Relaxed point defects in ZnBeS2 (Pmc21)

Each is one defect in a periodic cell, named by the atoms that it adds and removes. Nearby atoms may have rearranged, and its site needn't be the most stable one. Unless it was free, the lattice is the bulk crystal's, which may come from another functional.

One Zn vacancy (Be16S32Zn15, net moment 1.7 μB), relaxed in r2SCAN:
63
Lattice="-7.2002 6.2983 5.9573 0 0 -11.9147 -14.4004 0 0" pbc="T T T"
S -14.4 2.007 -9.599
S -10.811 1.99 -9.586
S -7.2 1.982 -9.586
S -3.59 1.99 -9.586
Be -12.642 1.03 -8.969
Be -1.759 1.03 -8.969
Be -9.007 1 -8.949
Be -5.393 1 -8.949
S -12.603 0.921 -6.824
S -9.007 0.92 -6.82
S -5.393 0.92 -6.82
S -1.797 0.921 -6.824
S -18.013 4.315 -6.603
S -14.4 4.331 -6.607
S -10.788 4.315 -6.603
S -7.2 4.266 -6.605
Zn -14.4 2.089 -5.957
Be -19.839 5.303 -5.973
Be -16.208 5.3 -5.959
Be -12.593 5.3 -5.959
Be -8.962 5.303 -5.973
Zn -7.2 2.047 -5.932
Zn -10.809 2.075 -5.937
Zn -3.591 2.075 -5.937
S -19.803 5.381 -3.847
S -16.193 5.371 -3.835
S -12.608 5.371 -3.835
S -8.998 5.381 -3.847
S -14.4 2.001 -3.641
S -10.815 1.991 -3.61
S -7.2 1.986 -3.606
S -3.585 1.991 -3.61
Be -12.629 0.989 -2.973
Be -9.014 1.002 -2.973
Be -5.387 1.002 -2.973
Be -1.772 0.989 -2.973
Zn -18.004 4.233 -2.964
Zn -10.797 4.233 -2.964
Zn -7.2 4.229 -2.976
Zn -14.4 4.21 -2.9
S -12.731 0.906 -0.878
S -1.669 0.906 -0.878
S -9.051 0.936 -0.845
S -5.349 0.936 -0.845
S -7.2 4.3 -0.652
S -17.99 4.304 -0.643
S -14.4 4.341 -0.615
S -10.811 4.304 -0.643
Zn -10.931 2.068 0.005
Zn -7.2 2.066 0.006
Zn -3.47 2.068 0.005
Be -19.799 5.287 -0.013
Be -16.183 5.284 0.006
Be -12.617 5.284 0.006
Be -9.002 5.287 -0.013
S -19.804 5.37 2.108
S -16.201 5.387 2.129
S -12.6 5.387 2.129
S -8.997 5.37 2.108
Zn -17.997 4.222 2.986
Zn -14.4 4.186 2.968
Zn -10.804 4.222 2.986
Zn -7.2 4.212 2.985
